Relaxed structures from a DFT study of these cases:
- an In vacancy with added H near the interface of amorphous HfO2 on amorphous In2O3
- an In vacancy near the interface of amorphous HfO2 on amorphous In2O3

They can include metastable forms and reference structures, such as a clean host or a free molecule. Learned potentials proposed many of the starting structures, and made any amorphous part.

A periodic cell (HHf40In51O158, charge -2), relaxed in r2SCAN:
250
Lattice="11 0 0 0 11 0 0 0 26.2338" pbc="T T T"
O 10.884 9.497 0.014
O 9.527 7.131 0.221
Hf 7.71 8.181 0.2
O 5.89 9.481 0.171
Hf 5.576 5.516 0.347
O 0.039 4.604 0.406
In 9.853 0.255 0.629
O 1.074 0.835 0.567
In 1.841 5.754 0.614
O 3.926 6.519 0.607
O 7.745 0.848 0.723
O 2.739 3.711 0.998
O 2.864 9.676 1.11
In 5.748 0.337 1.375
In 0.777 2.941 1.428
O 3.803 1.295 1.599
In 4.436 8.349 1.588
O 6.52 7.228 1.667
O 8.689 9.307 1.662
O 9.89 2.018 1.883
In 10.735 8.321 1.925
In 7.926 2.962 2.08
O 5.659 4.581 2.095
O 1.552 7.286 2.114
In 2.148 0.151 2.451
O 6.144 1.972 2.641
In 4.221 3.09 2.703
O 1.052 4.792 2.909
O 8.302 4.872 2.898
O 5.543 9.921 2.991
O 0.241 10.16 3.041
O 1.379 1.961 3.256
In 7.482 9.139 3.32
In 6.497 5.961 3.482
O 4.359 7.403 3.509
In 10.174 5.311 3.666
In 2.409 6.435 3.825
O 10.067 7.43 3.76
In 10.276 1.471 3.907
O 8.259 2.164 4.126
O 3.555 4.542 4.155
O 2.718 10.545 4.46
In 6.395 1.038 4.599
O 4.361 2.068 4.621
O 7.221 7.578 4.578
O 10.49 3.432 4.738
In 1.641 3.607 4.652
O 7.989 10.544 4.73
In 4.323 9.045 4.933
In 0.861 9.591 5.028
O 2.31 8.044 5.285
O 6.504 4.968 5.395
O 10.73 0.459 5.63
In 8.37 3.575 5.699
O 1.396 5.546 5.658
In 9.033 7.474 5.682
O 9.358 5.458 5.792
In 4.866 3.672 5.862
O 5.159 10.807 5.922
In 3.252 0.849 6.107
O 6.71 2.369 6.305
O 1.875 2.489 6.356
O 10.406 8.89 6.423
In 9.021 10.527 6.552
O 4.753 7.944 6.681
In 2.808 6.739 6.994
In 6.132 6.314 7.086
In 10.947 4.856 7.156
O 4.283 5.136 7.222
O 7.735 7.77 7.344
O 9.732 3.044 7.409
In 0.411 1.525 7.493
O 4.243 2.261 7.532
O 1.889 10.845 7.534
In 5.975 1.093 7.861
O 7.452 10.593 7.876
O 10.161 0.052 8.331
O 1.798 4.962 8.261
O 10.588 6.565 8.261
O 7.558 5.113 8.501
O 1.955 7.81 8.523
In 5.866 9.052 8.469
In 0.489 9.266 8.539
In 3.221 3.608 8.704
O 4.645 10.712 8.804
In 8.759 6.966 9.005
O 5.625 7.086 9.034
O 1.618 2.114 9.272
In 8.579 3.373 9.298
O 6.858 2.1 9.432
In 2.828 0.299 9.579
O 9.697 8.822 9.736
In 1.188 6.184 9.79
In 8.63 10.75 9.843
O 10.375 4.29 9.884
O 4.57 4.255 10.228
In 6.332 5.599 10.218
O 6.89 9.617 10.257
O 1.471 9.97 10.405
O 9.402 1.662 10.619
In 0.354 2.773 10.886
O 8.179 6.638 11.015
In 5.509 2.493 11.071
O 2.905 6.948 11.076
O 3.654 1.501 11.171
O 7.35 3.943 11.3
O 0.253 7.019 11.431
O 1.755 4.429 11.473
In 9.48 8.153 11.788
In 1.801 8.527 11.86
In 3.698 5.331 12.002
O 5.791 6.029 12.216
In 6.511 10.081 12.213
O 8.672 10.102 12.162
O 6.552 1.135 12.26
In 8.295 2.324 12.307
H 5.779 7 12.437
O 0.847 1.787 12.716
In 0.304 5.38 12.798
O 9.861 3.891 12.885
In 8.004 5.337 12.933
In 2.873 2.292 13
O 4.5 3.609 13.049
O 5.647 8.546 13.154
O 0.047 9.018 13.224
O 9.468 6.774 13.471
O 2.971 9.029 13.479
In 9.864 10.654 13.791
O 9.193 1.6 14.005
O 7.145 3.456 14.035
O 1.494 3.966 14.205
O 4.02 6.033 14.208
O 3.529 1.002 14.525
O 0.917 6.454 14.514
Hf 0.04 2.615 14.573
O 6.983 5.879 14.733
Hf 4.429 8.125 14.691
In 2.07 10.424 14.686
Hf 5.409 4.387 14.81
Hf 10.442 7.787 15.014
O 0.366 0.52 15.073
O 8.917 9.239 15.088
O 6.869 0.513 15.326
Hf 2.409 5.493 15.512
Hf 7.856 2.303 15.599
O 9.644 3.707 15.646
O 0.997 8.864 15.746
O 3.546 3.85 15.875
O 6.025 8.328 15.873
O 3.725 9.783 15.964
Hf 4.861 0.632 16.106
O 5.84 2.762 16.21
O 3.224 7.215 16.285
O 9.34 6.583 16.375
O 9.156 1.024 16.527
O 0.905 2.437 16.507
Hf 7.154 6.908 16.483
O 5.612 5.47 16.717
Hf 8.076 10.282 16.655
Hf 9.359 4.746 17.307
Hf 2.253 8.621 17.312
Hf 0.048 0.757 17.438
O 1.7 5.071 17.356
O 10.094 9.897 17.396
O 5.971 10.526 17.409
O 7.958 3.286 17.49
O 3.684 1.236 17.602
Hf 2.53 3.115 17.611
O 7.939 8.494 17.821
O 1.629 10.511 17.823
Hf 6.166 4.083 17.985
O 0.689 7.511 18.111
O 7.611 5.675 18.244
O 4.342 3.515 18.546
O 10.588 4.467 18.794
O 8.091 10.823 18.768
O 1.478 1.712 18.936
Hf 10.028 8.552 18.866
O 10.072 1.585 19.067
Hf 6.454 9.724 19.128
O 3.174 9.054 19.159
O 5.821 7.826 19.346
Hf 2.917 0.195 19.351
Hf 1.204 5.84 19.351
O 2.09 3.917 19.631
O 3.143 6.249 19.603
O 9.036 7.156 19.925
O 4.907 10.77 19.951
Hf 0.217 2.957 20.14
O 6.086 4.515 20.089
Hf 7.117 6.429 20.225
O 10.34 9.918 20.274
Hf 8.861 0.668 20.419
Hf 4.048 3.717 20.522
Hf 4 7.693 20.493
O 0.46 7.503 20.59
O 7.141 1.859 20.656
O 3.632 1.753 20.789
O 7.124 10.252 21.087
O 0.272 4.965 21.179
O 1.876 10.784 21.171
O 9.549 2.533 21.342
O 8.397 5.151 21.317
O 5.453 6.709 21.526
Hf 5.595 0.812 21.579
Hf 0.815 9.146 21.745
Hf 9.869 6.551 21.838
Hf 7.403 3.528 21.87
O 1.069 2.519 21.995
O 3.163 4.755 21.996
O 7.785 7.615 21.997
O 2.744 8.095 22.014
O 5.318 2.898 22.187
O 9.273 0.168 22.385
O 9.995 8.55 22.642
O 4.212 10.947 22.736
Hf 2.444 1.095 22.823
Hf 8.029 9.589 22.869
Hf 1.29 4.479 23.034
O 6.431 4.819 23.22
O 0.644 6.502 23.197
Hf 10.201 1.822 23.28
Hf 6.468 6.839 23.389
O 6.747 0.35 23.523
O 8.178 2.782 23.521
Hf 4.412 4.421 23.631
O 6.148 8.861 23.623
O 0.779 0.619 23.772
O 2.962 2.842 23.834
O 1.149 9.067 23.814
O 9.204 6.304 23.886
O 10.716 3.701 24.006
O 4.544 6.466 23.98
Hf 2.614 7.335 23.988
O 2.482 5.258 24.516
Hf 5.025 10.321 24.546
Hf 10.47 7.902 24.681
O 8.586 9.041 24.793
O 3.114 0.445 24.878
O 3.525 8.933 24.864
O 9.372 1.155 25.027
Hf 7.439 1.792 25.132
In 9.41 4.832 25.391
O 6.887 6.577 25.427
O 4.968 3.923 25.52
O 5.477 1.161 25.593
O 1.302 7.416 25.61
Hf 1.817 10.058 25.601
In 3.538 2.253 25.891
O 7.855 3.613 26.193

A periodic cell (HHf40In51O158, charge -2), relaxed in r2SCAN:
250
Lattice="11 0 0 0 11 0 0 0 26.2338" pbc="T T T"
O 10.888 9.511 0.015
O 9.53 7.166 0.247
Hf 7.716 8.196 0.199
O 5.888 9.494 0.184
Hf 5.542 5.526 0.326
O 0.025 4.613 0.388
In 9.852 0.261 0.64
O 1.075 0.853 0.567
In 1.823 5.762 0.617
O 3.907 6.539 0.632
O 7.742 0.876 0.743
O 2.733 3.721 1.003
O 2.853 9.685 1.116
In 5.745 0.355 1.379
In 0.768 2.953 1.41
O 3.798 1.306 1.603
In 4.437 8.374 1.588
O 6.527 7.276 1.707
O 8.675 9.343 1.666
O 9.891 2.035 1.885
In 10.707 8.339 1.92
In 7.921 2.95 2.066
O 5.648 4.604 2.08
O 1.51 7.293 2.124
In 2.138 0.165 2.448
O 6.132 1.994 2.658
In 4.215 3.109 2.697
O 1.021 4.793 2.892
O 8.297 4.854 2.913
O 5.536 9.951 3.004
O 0.226 10.178 3.038
O 1.363 1.979 3.254
In 7.462 9.123 3.319
In 6.515 5.965 3.46
O 4.331 7.444 3.517
In 10.162 5.352 3.664
In 2.401 6.464 3.812
O 9.996 7.466 3.757
In 10.284 1.51 3.91
O 8.263 2.147 4.129
O 3.537 4.571 4.148
O 2.69 10.568 4.468
In 6.369 1.034 4.6
O 4.322 2.09 4.619
In 1.634 3.623 4.629
O 7.167 7.586 4.628
O 7.955 10.525 4.744
O 10.474 3.48 4.782
In 4.301 9.076 4.934
In 0.832 9.612 5.021
O 2.295 8.072 5.301
O 6.466 4.974 5.363
O 10.739 0.498 5.635
O 1.352 5.585 5.6
In 8.332 3.592 5.667
In 8.986 7.526 5.707
O 9.272 5.505 5.776
In 4.817 3.702 5.86
O 5.135 10.819 5.922
In 3.237 0.872 6.119
O 6.669 2.406 6.272
O 1.842 2.514 6.347
O 10.351 8.93 6.417
In 9.022 10.615 6.539
O 4.761 8.004 6.718
In 6.098 6.354 6.992
In 2.74 6.745 6.982
In 10.91 4.863 7.062
O 4.285 5.23 7.202
O 9.672 3.105 7.429
O 7.584 7.86 7.424
In 0.402 1.581 7.525
O 4.207 2.334 7.519
O 1.887 10.891 7.56
In 5.97 1.219 7.896
O 7.464 10.73 7.862
O 1.773 4.963 8.179
O 10.515 6.554 8.179
O 10.174 0.092 8.328
In 5.898 9.178 8.358
O 7.409 5.294 8.513
O 1.883 7.786 8.52
In 0.516 9.326 8.544
In 3.17 3.617 8.76
O 4.641 10.794 8.76
In 8.754 7.054 8.998
O 1.588 2.154 9.309
In 8.579 3.501 9.335
O 5.26 7.298 9.26
O 6.832 2.286 9.41
In 2.841 0.356 9.601
H 4.375 7.334 9.715
O 9.734 8.866 9.716
In 1.085 6.094 9.761
O 10.408 4.377 9.915
In 8.666 10.816 9.856
O 4.543 4.29 10.198
In 6.254 5.7 10.244
O 6.888 9.704 10.199
O 1.514 9.985 10.401
O 9.397 1.741 10.587
O 3.004 6.958 10.897
In 0.339 2.804 10.979
O 8.104 6.815 10.963
O 3.71 1.537 11.144
In 5.536 2.604 11.105
O 7.467 4.065 11.279
O 0.296 7.036 11.421
O 1.764 4.513 11.45
In 9.522 8.186 11.774
In 1.87 8.482 11.777
In 3.722 5.377 12.031
O 8.701 10.138 12.113
O 6.635 1.249 12.216
O 5.728 6.017 12.19
In 6.539 10.195 12.163
In 8.353 2.461 12.335
O 0.955 1.655 12.71
O 10.139 3.66 12.801
In 0.253 5.382 12.803
In 7.695 5.611 12.884
In 2.931 2.255 13.015
O 4.54 3.57 13.051
O 0.008 8.98 13.232
O 9.434 6.696 13.408
O 5.633 9.006 13.433
O 2.902 8.863 13.493
In 9.841 10.637 13.802
O 9.202 1.585 14.001
O 7.203 3.555 14.058
O 1.564 3.911 14.177
O 3.986 5.987 14.212
O 3.546 0.926 14.506
Hf 0.104 2.558 14.534
O 0.849 6.381 14.546
In 2.064 10.354 14.635
Hf 4.481 8.093 14.696
Hf 5.398 4.382 14.831
O 6.854 5.986 14.77
Hf 10.419 7.768 15.001
O 0.376 0.466 15.07
O 8.887 9.215 15.09
O 6.891 0.511 15.331
Hf 2.391 5.454 15.507
Hf 7.88 2.3 15.573
O 9.72 3.692 15.613
O 0.962 8.817 15.75
O 3.561 3.827 15.893
O 3.689 9.738 15.963
Hf 4.869 0.579 16.082
O 5.937 8.276 16.051
O 5.86 2.738 16.2
O 3.2 7.167 16.288
O 9.312 6.567 16.363
O 9.172 1.016 16.523
O 0.949 2.391 16.499
Hf 7.128 6.891 16.566
Hf 8.083 10.286 16.664
O 5.615 5.415 16.774
Hf 9.403 4.724 17.27
Hf 2.26 8.593 17.293
Hf 0.063 0.737 17.43
O 1.695 5.029 17.362
O 10.088 9.885 17.405
O 5.98 10.51 17.41
O 7.999 3.281 17.45
O 3.689 1.19 17.584
Hf 2.553 3.082 17.609
O 1.615 10.471 17.845
O 7.957 8.489 17.861
Hf 6.197 4.027 18.003
O 0.689 7.478 18.117
O 7.635 5.635 18.278
O 4.369 3.451 18.561
O 10.594 4.445 18.797
O 8.077 10.838 18.77
O 1.493 1.687 18.941
Hf 10.037 8.53 18.866
O 10.085 1.564 19.067
Hf 6.46 9.704 19.126
O 3.186 9.019 19.152
Hf 2.922 0.166 19.338
Hf 1.212 5.816 19.347
O 5.835 7.799 19.361
O 2.102 3.892 19.636
O 3.156 6.212 19.614
O 9.052 7.134 19.94
O 4.91 10.748 19.951
Hf 0.227 2.937 20.135
O 6.095 4.491 20.108
Hf 7.13 6.405 20.234
O 10.335 9.898 20.28
Hf 8.87 0.654 20.417
Hf 4.051 3.699 20.524
Hf 4.007 7.667 20.493
O 0.474 7.487 20.6
O 7.145 1.848 20.662
O 3.64 1.732 20.801
O 7.126 10.238 21.09
O 0.282 4.95 21.184
O 1.885 10.763 21.173
O 9.558 2.515 21.343
O 8.403 5.138 21.345
O 5.458 6.686 21.547
Hf 5.594 0.797 21.571
Hf 0.819 9.131 21.744
Hf 9.88 6.539 21.842
Hf 7.402 3.514 21.877
O 1.075 2.5 21.999
O 3.169 4.745 22.005
O 7.79 7.606 22.005
O 2.756 8.073 22.022
O 5.32 2.885 22.199
O 9.277 0.154 22.389
O 10 8.537 22.649
O 4.221 10.931 22.74
Hf 2.453 1.08 22.817
Hf 8.033 9.576 22.867
Hf 1.298 4.466 23.033
O 6.441 4.801 23.248
O 0.639 6.486 23.211
Hf 10.211 1.801 23.277
Hf 6.482 6.823 23.397
O 6.754 0.339 23.53
O 8.192 2.775 23.526
Hf 4.416 4.409 23.631
O 6.158 8.845 23.643
O 0.791 0.601 23.779
O 2.961 2.832 23.838
O 1.155 9.053 23.814
O 9.193 6.304 23.904
O 10.724 3.681 24.003
O 4.559 6.449 24.02
Hf 2.621 7.325 23.993
O 2.483 5.252 24.521
Hf 5.03 10.316 24.548
Hf 10.472 7.897 24.688
O 8.594 9.047 24.798
O 3.122 0.438 24.88
O 3.529 8.926 24.873
O 9.374 1.14 25.031
Hf 7.441 1.777 25.123
In 9.402 4.793 25.358
O 4.952 3.918 25.531
O 6.885 6.585 25.455
O 5.478 1.161 25.595
O 1.304 7.419 25.615
Hf 1.816 10.057 25.591
In 3.526 2.25 25.892
O 7.852 3.603 26.186

A periodic cell (HHf40In51O158, charge -2), relaxed in r2SCAN:
250
Lattice="11 0 0 0 11 0 0 0 26.2338" pbc="T T T"
O 10.881 9.531 0.026
Hf 7.689 8.215 0.234
O 5.855 9.529 0.204
Hf 5.443 5.612 0.268
O 9.504 7.194 0.275
O 10.956 4.611 0.397
O 1.066 0.892 0.542
In 9.825 0.267 0.649
O 3.791 6.603 0.585
O 7.737 0.866 0.714
In 1.727 5.772 0.746
O 2.694 3.751 0.988
O 2.811 9.751 1.12
In 5.737 0.416 1.353
In 0.736 2.945 1.374
In 4.37 8.419 1.532
O 3.784 1.355 1.582
O 6.44 7.346 1.702
O 8.659 9.363 1.689
O 9.875 2.039 1.879
In 10.671 8.39 1.944
In 7.933 3.004 2.032
O 5.577 4.72 2.038
O 1.474 7.38 2.164
In 2.124 0.221 2.448
O 6.117 2.106 2.585
In 4.201 3.187 2.652
O 1.005 4.862 2.861
O 8.277 4.915 2.869
O 0.166 10.273 3.026
O 5.612 10.178 3.094
O 1.341 2.022 3.243
In 7.453 9.192 3.353
In 6.496 6.003 3.451
O 4.248 7.59 3.465
In 10.135 5.387 3.652
In 2.374 6.546 3.846
O 9.997 7.511 3.794
In 10.253 1.524 3.916
O 8.241 2.198 4.086
O 3.524 4.627 4.129
O 2.651 10.596 4.446
In 6.327 1.028 4.487
O 4.295 2.122 4.562
In 1.634 3.665 4.596
O 7.156 7.622 4.596
O 10.479 3.506 4.764
O 7.973 10.59 4.781
In 4.218 9.095 4.978
In 0.762 9.641 4.992
O 2.163 8.122 5.316
O 6.441 5.011 5.372
O 1.353 5.596 5.595
O 10.719 0.526 5.657
In 8.291 3.611 5.659
O 9.257 5.5 5.738
In 8.952 7.523 5.728
In 4.831 3.696 5.833
O 5.083 10.854 5.938
In 3.175 0.927 6.039
O 6.648 2.379 6.204
O 1.821 2.578 6.357
O 10.333 8.948 6.442
O 4.537 7.774 6.544
In 9.007 10.61 6.586
In 10.892 4.833 7.01
In 2.693 6.721 7.005
In 5.991 6.379 7.087
O 4.235 5.083 7.26
O 9.646 3.087 7.427
O 7.605 7.77 7.398
In 0.385 1.611 7.534
O 4.197 2.198 7.513
O 1.884 10.893 7.519
In 5.972 1.053 7.69
O 7.456 10.563 7.925
O 10.48 6.56 8.095
O 1.696 4.941 8.193
O 10.175 0.126 8.359
O 7.391 5.104 8.505
In 0.421 9.221 8.504
In 3.171 3.604 8.648
O 1.842 7.724 8.598
In 6.159 9.081 8.87
In 8.695 6.858 8.955
O 4.762 10.744 8.99
O 5.453 7.173 9.115
O 6.897 1.991 9.36
O 1.571 2.162 9.361
In 8.523 3.435 9.366
In 2.744 0.29 9.468
O 9.628 8.824 9.618
In 0.906 6.038 9.761
O 10.33 4.448 9.899
In 8.768 10.912 9.937
O 4.362 4.216 10.209
In 6.067 5.435 10.171
H 3.743 7.155 10.312
O 1.441 9.944 10.343
O 6.928 10.092 10.545
In 5.726 0.862 10.733
O 9.385 1.863 10.698
O 8.074 6.926 10.896
In 0.285 2.919 11.031
O 3.048 6.904 10.951
O 3.715 1.046 11.19
O 7.539 4.249 11.312
O 1.596 4.62 11.498
O 0.371 7.124 11.475
In 9.553 8.219 11.685
In 1.973 8.554 11.771
In 3.611 5.022 12.025
O 9.193 10.248 12.033
O 5.499 6.118 12.097
O 6.786 1.13 12.458
In 8.242 2.644 12.462
O 0.948 1.634 12.741
In 7.655 5.929 12.702
O 10.132 3.719 12.864
O 6.626 8.455 12.876
In 3.05 1.843 12.967
In 0.181 5.511 12.986
O 4.369 3.376 13.18
In 7.356 10.295 13.236
O 3.455 8.762 13.289
O 0.636 9.2 13.334
O 9.451 6.915 13.406
In 10.531 10.937 13.459
Hf 5.087 7.564 13.7
O 9.265 1.55 14.038
O 3.869 5.797 14.147
O 7.146 3.389 14.229
O 1.433 4.039 14.26
O 3.708 0.64 14.496
O 6.582 5.931 14.48
Hf 0.115 2.646 14.623
O 8.948 9.447 14.703
In 2.336 10.001 14.669
Hf 5.283 4.15 14.827
O 0.721 6.469 14.783
O 6.942 0.284 15.168
O 0.643 0.523 15.187
Hf 10.365 7.963 15.252
O 5.755 8.174 15.45
Hf 7.912 2.167 15.646
Hf 2.369 5.512 15.589
O 9.636 3.623 15.682
O 1.123 8.809 15.858
O 3.494 3.764 15.95
O 9.03 6.514 16.195
Hf 4.831 0.512 16.256
O 5.837 2.538 16.281
Hf 6.899 6.849 16.36
O 3.627 9.861 16.455
O 9.212 0.808 16.644
O 0.863 2.484 16.621
O 3.22 7.001 16.572
Hf 8.138 10.094 16.552
O 5.621 5.266 16.667
O 9.879 9.038 17.024
Hf 9.305 4.77 17.283
Hf 0.145 0.778 17.402
O 1.657 4.975 17.431
Hf 2.386 8.519 17.409
O 7.994 3.221 17.497
O 7.304 8.453 17.521
O 6.29 10.857 17.511
O 3.571 1.179 17.659
Hf 2.539 3.098 17.674
Hf 6.202 3.972 18.021
O 7.548 5.644 18.239
O 0.709 7.401 18.168
O 1.197 10.247 18.226
O 4.369 3.448 18.582
O 10.516 4.467 18.808
O 8.517 10.237 18.843
O 10.055 1.539 19.044
O 1.461 1.656 18.966
Hf 10.248 8.663 19.004
Hf 6.537 9.677 19.101
Hf 1.212 5.796 19.348
O 3.161 9.002 19.319
Hf 2.867 0.122 19.415
O 5.795 7.869 19.515
O 2.09 3.859 19.679
O 3.16 6.188 19.681
O 9.034 7.302 19.824
O 4.937 10.768 19.875
Hf 0.186 2.939 20.118
O 6.117 4.483 20.099
Hf 7.136 6.428 20.204
Hf 8.928 0.569 20.431
Hf 4.058 3.697 20.539
O 10.483 10.013 20.483
O 7.187 1.813 20.583
O 0.461 7.552 20.648
Hf 4.005 7.62 20.613
O 3.627 1.715 20.809
O 7.155 10.257 21.049
O 0.269 4.983 21.18
O 9.556 2.507 21.331
O 8.421 5.176 21.289
O 1.96 10.745 21.267
Hf 5.599 0.794 21.502
O 5.492 6.603 21.603
Hf 7.443 3.501 21.814
Hf 9.871 6.598 21.845
Hf 0.866 9.145 21.861
O 1.061 2.503 22.001
O 3.182 4.743 22.006
O 7.817 7.625 21.973
O 5.36 2.873 22.139
O 2.768 8.021 22.153
O 9.236 0.189 22.419
O 10 8.569 22.71
O 4.261 10.943 22.726
Hf 2.485 1.106 22.823
Hf 8.016 9.589 22.894
Hf 1.288 4.498 23.015
O 6.488 4.761 23.247
O 0.558 6.482 23.247
Hf 10.229 1.81 23.272
Hf 6.589 6.777 23.417
O 6.776 0.306 23.535
O 8.202 2.76 23.485
Hf 4.444 4.426 23.62
O 6.154 8.811 23.635
O 0.808 0.574 23.767
O 2.999 2.848 23.829
O 9.086 6.322 23.885
O 1.162 9.023 23.913
O 10.723 3.695 23.995
O 4.645 6.423 24.138
Hf 2.647 7.315 24.127
O 2.503 5.253 24.473
Hf 5.044 10.32 24.533
Hf 10.45 7.898 24.734
O 8.561 9.061 24.823
O 3.139 0.465 24.857
O 3.532 8.95 24.944
O 9.402 1.163 25.032
Hf 7.457 1.775 25.096
In 9.373 4.789 25.32
O 4.944 3.935 25.533
O 6.913 6.582 25.492
O 5.484 1.182 25.559
Hf 1.797 10.141 25.591
O 1.241 7.333 25.654
In 3.536 2.287 25.877
O 7.865 3.578 26.152

A periodic cell (HHf40In51O158, charge -2), relaxed in r2SCAN:
250
Lattice="11 0 0 0 11 0 0 0 26.2338" pbc="T T T"
O 10.906 9.499 0.045
O 9.52 7.136 0.213
Hf 7.734 8.204 0.212
O 5.89 9.517 0.185
Hf 5.498 5.575 0.307
O 0.028 4.615 0.441
In 9.867 0.265 0.583
O 1.106 0.837 0.565
O 3.87 6.592 0.625
O 7.761 0.873 0.715
In 1.8 5.794 0.703
O 2.745 3.743 0.991
O 2.873 9.696 1.125
In 5.752 0.387 1.348
In 0.808 2.943 1.441
O 3.803 1.323 1.584
In 4.448 8.397 1.619
O 6.514 7.32 1.708
O 8.713 9.33 1.685
O 9.943 1.998 1.838
In 7.978 2.919 2.027
In 10.745 8.405 1.999
O 5.592 4.681 2.067
O 1.534 7.348 2.184
In 2.172 0.167 2.466
O 6.123 2.074 2.57
In 4.191 3.15 2.686
O 1.096 4.824 2.903
O 8.312 4.82 2.891
O 5.615 10.07 3.044
O 0.257 10.218 3.154
O 1.429 1.982 3.283
In 7.474 9.104 3.328
In 6.552 5.939 3.45
In 10.194 5.279 3.625
O 4.338 7.51 3.552
O 9.992 7.374 3.707
In 10.306 1.363 3.852
In 2.406 6.487 3.883
O 8.28 2.047 4.025
O 3.538 4.578 4.193
In 6.384 1.009 4.461
O 2.774 10.561 4.453
O 4.37 2.109 4.581
O 10.462 3.369 4.608
O 7.21 7.542 4.589
In 1.593 3.657 4.706
O 7.942 10.478 4.791
In 4.335 9.058 5.036
In 0.963 9.706 5.228
O 6.558 4.955 5.362
O 2.359 8.078 5.383
In 8.428 3.506 5.598
In 9.086 7.386 5.64
O 10.652 0.444 5.661
O 1.339 5.586 5.678
In 4.899 3.72 5.836
O 9.442 5.378 5.848
O 5.143 10.865 5.921
In 3.231 0.957 6.032
O 6.734 2.349 6.175
O 1.826 2.544 6.429
O 10.436 8.823 6.429
In 8.97 10.397 6.581
O 4.815 8.033 6.851
In 6.196 6.349 7.042
In 2.766 6.673 7.01
O 4.35 5.227 7.189
O 9.648 2.927 7.342
O 7.85 7.675 7.27
O 1.871 10.834 7.334
In 10.835 4.854 7.426
In 0.312 1.48 7.473
O 4.293 2.293 7.471
In 6.004 1.016 7.596
O 7.362 10.408 7.916
O 1.809 4.973 8.261
O 10.108 10.941 8.337
O 7.489 4.955 8.463
O 10.519 6.678 8.466
O 1.984 7.803 8.537
In 0.194 8.895 8.577
In 5.777 9.036 8.588
In 3.107 3.463 8.692
O 4.563 10.791 8.85
In 8.526 6.881 9.107
O 6.09 7.086 9.161
O 6.926 1.776 9.339
O 1.514 2.027 9.286
In 8.539 3.252 9.272
In 2.527 0.102 9.418
O 10.4 4.185 9.599
O 9.403 8.802 9.781
In 1.342 6.18 9.876
In 8.555 10.774 9.862
In 6.155 5.225 10.147
O 4.342 4.194 10.196
O 1.256 9.789 10.351
O 6.574 9.976 10.46
In 5.471 0.881 10.565
O 9.341 1.641 10.688
In 0.242 2.837 10.964
O 3.512 1.063 11.112
O 2.988 6.958 11.148
O 7.545 3.94 11.154
O 8.206 6.638 11.165
O 1.642 4.506 11.421
O 0.305 7.052 11.444
In 9.539 8.122 11.829
In 1.835 8.525 11.92
In 3.652 5.215 11.997
O 5.772 5.82 12.173
O 8.712 10.073 12.174
In 8.032 2.282 12.295
O 6.395 0.961 12.422
H 5.77 6.793 12.366
In 6.68 9.903 12.598
O 0.964 1.831 12.725
O 9.957 3.852 12.765
In 3.043 2.059 12.872
In 8.028 5.322 12.868
In 0.3 5.445 12.883
O 4.317 3.61 13.191
O 5.673 8.319 13.183
O 0.085 9.049 13.258
O 9.545 6.736 13.537
O 3.037 9.076 13.496
In 9.906 10.692 13.789
O 9.177 1.623 13.925
O 7.123 3.436 13.969
O 1.388 4.1 14.289
O 4.041 6.048 14.257
O 3.582 0.944 14.535
Hf 0.058 2.644 14.525
O 1.019 6.606 14.508
O 7.028 5.85 14.71
Hf 4.421 8.094 14.745
In 2.09 10.418 14.738
Hf 5.382 4.385 14.78
O 8.907 9.249 15.037
O 0.391 0.548 15.064
Hf 10.479 7.82 15.061
O 6.884 0.484 15.282
Hf 2.411 5.51 15.533
Hf 7.87 2.301 15.562
O 9.617 3.707 15.592
O 1.028 8.901 15.796
O 3.538 3.864 15.92
O 6.055 8.331 15.873
O 3.739 9.778 16.029
Hf 4.88 0.643 16.126
O 5.849 2.747 16.183
O 3.245 7.218 16.347
O 9.379 6.584 16.389
Hf 7.182 6.886 16.449
O 9.155 1.019 16.497
O 0.889 2.455 16.512
Hf 8.082 10.271 16.64
O 5.632 5.467 16.697
Hf 9.377 4.731 17.285
Hf 0.053 0.769 17.429
O 1.675 5.089 17.369
Hf 2.282 8.634 17.364
O 10.101 9.889 17.354
O 6.017 10.551 17.41
O 7.964 3.28 17.461
O 3.679 1.243 17.603
Hf 2.526 3.132 17.61
O 7.947 8.483 17.808
O 1.622 10.518 17.862
Hf 6.176 4.081 17.966
O 0.69 7.535 18.134
O 7.629 5.668 18.227
O 4.353 3.514 18.546
O 10.579 4.47 18.8
O 8.133 10.785 18.772
O 1.479 1.724 18.944
Hf 10.021 8.575 18.858
O 10.071 1.596 19.05
Hf 6.468 9.73 19.133
O 3.193 9.072 19.208
Hf 2.922 0.215 19.366
Hf 1.2 5.853 19.359
O 5.826 7.841 19.375
O 2.097 3.933 19.633
O 3.141 6.27 19.605
O 9.053 7.16 19.919
O 4.933 10.815 19.926
Hf 0.224 2.967 20.135
O 6.101 4.525 20.073
Hf 7.132 6.435 20.212
O 10.359 9.926 20.273
Hf 8.875 0.671 20.413
Hf 4.056 3.725 20.516
Hf 4.012 7.685 20.528
O 7.156 1.864 20.641
O 0.476 7.507 20.621
O 3.627 1.766 20.803
O 7.131 10.261 21.086
O 0.278 4.976 21.184
O 1.886 10.788 21.186
O 9.559 2.542 21.33
O 8.4 5.168 21.322
Hf 5.607 0.823 21.573
O 5.473 6.695 21.551
Hf 9.874 6.568 21.843
Hf 0.827 9.15 21.762
Hf 7.413 3.536 21.855
O 1.072 2.527 22
O 3.176 4.769 21.989
O 7.799 7.637 21.986
O 2.757 8.082 22.052
O 5.334 2.91 22.171
O 9.288 0.177 22.374
O 10.005 8.565 22.655
O 4.228 10.945 22.726
Hf 2.458 1.101 22.823
Hf 8.041 9.601 22.871
Hf 1.297 4.492 23.035
O 6.454 4.811 23.236
O 0.618 6.5 23.233
Hf 10.218 1.835 23.264
Hf 6.527 6.827 23.402
O 6.761 0.35 23.51
O 8.193 2.777 23.494
Hf 4.424 4.434 23.622
O 6.172 8.853 23.639
O 0.791 0.624 23.772
O 2.979 2.85 23.829
O 1.16 9.063 23.839
O 9.155 6.325 23.881
O 10.725 3.712 24.014
O 4.592 6.463 24.043
Hf 2.632 7.334 24.029
O 2.503 5.266 24.495
Hf 5.042 10.323 24.539
Hf 10.477 7.906 24.696
O 8.605 9.073 24.808
O 3.131 0.452 24.869
O 3.54 8.943 24.883
O 9.377 1.148 24.996
Hf 7.452 1.805 25.108
In 9.422 4.854 25.393
O 4.962 3.941 25.521
O 6.889 6.603 25.465
O 5.49 1.183 25.562
O 1.302 7.403 25.633
Hf 1.835 10.076 25.609
In 3.544 2.269 25.882
O 7.894 3.602 26.164
